Relaxed crystal structures

Bi2RuTe4 (R-3m), relaxed in r2SCAN+rVV10:
{"group": "R-3m", "cell": {"a": 4.214, "c": 40.747}, "sites": [["Bi", "6c", 0, 0, 0.418], ["Ru", "3a", 0, 0, 0], ["Te", "6c", 0, 0, 0.128], ["Te", "6c", 0, 0, 0.3032]]}

Bi2VTe4 (R-3m), relaxed in r2SCAN+rVV10:
{"group": "R-3m", "cell": {"a": 4.299, "c": 41.465}, "sites": [["Bi", "6c", 0, 0, 0.4207], ["V", "3a", 0, 0, 0], ["Te", "6c", 0, 0, 0.1292], ["Te", "6c", 0, 0, 0.2979]]}
